Relaxed point defects in Sc10Nb6C15 (Im-3m)

Each is one defect in a periodic cell, named by the atoms that it adds and removes. Nearby atoms may have rearranged, and its site needn't be the most stable one. Unless it was free, the lattice is the bulk crystal's, which may come from another functional.

One interstitial H atom (C30HNb12Sc20, net moment 0.8 μB), relaxed in r2SCAN with the lattice free:
63
Lattice="-9.1357 0 0 0 -9.1357 0 0 0 9.1357" pbc="T T T"
C -4.572 -6.888 2.235
C -6.898 -4.562 2.235
Sc -4.572 -4.562 2.208
C -2.247 -4.562 2.235
C -4.572 -2.237 2.235
C -6.812 -9.13 2.321
Nb -4.572 -9.13 2.281
C -2.332 -9.13 2.321
Sc -6.856 -6.847 2.276
Sc -2.288 -6.847 2.276
C -0.004 -6.802 2.321
Nb -0.004 -4.562 2.281
Sc -6.856 -2.278 2.276
Sc -2.288 -2.278 2.276
C -0.004 -2.323 2.321
Sc -0.004 -9.13 2.357
Nb -6.852 -9.13 4.561
C -4.572 -9.13 4.561
Nb -2.292 -9.13 4.561
C -0.004 -9.13 4.561
C -6.898 -6.888 4.561
Sc -4.572 -6.915 4.561
C -2.247 -6.888 4.561
Nb -0.004 -6.842 4.561
Sc -6.925 -4.562 4.561
H -4.572 -4.562 4.561
Sc -2.219 -4.562 4.561
C -0.004 -4.562 4.561
Nb -0.004 -2.282 4.561
C -6.898 -2.237 4.561
Sc -4.572 -2.209 4.561
C -2.247 -2.237 4.561
C -6.812 -9.13 6.801
Nb -4.572 -9.13 6.841
C -2.332 -9.13 6.801
Sc -0.004 -9.13 6.765
Sc -6.856 -6.847 6.845
Sc -2.288 -6.847 6.845
C -0.004 -6.802 6.801
Nb -0.004 -4.562 6.841
Sc -6.856 -2.278 6.845
Sc -2.288 -2.278 6.845
C -0.004 -2.323 6.801
C -4.572 -6.888 6.886
C -6.898 -4.562 6.886
Sc -4.572 -4.562 6.914
C -2.247 -4.562 6.886
C -4.572 -2.237 6.886
Sc -6.776 -9.13 9.129
C -4.572 -9.13 9.129
Sc -2.368 -9.13 9.129
C -6.812 -6.802 9.129
Nb -4.572 -6.842 9.129
C -2.332 -6.802 9.129
Sc -0.004 -6.766 9.129
Nb -6.852 -4.562 9.129
C -4.572 -4.562 9.129
Nb -2.292 -4.562 9.129
C -0.004 -4.562 9.129
Sc -0.004 -2.359 9.129
C -6.812 -2.323 9.129
Nb -4.572 -2.282 9.129
C -2.332 -2.323 9.129
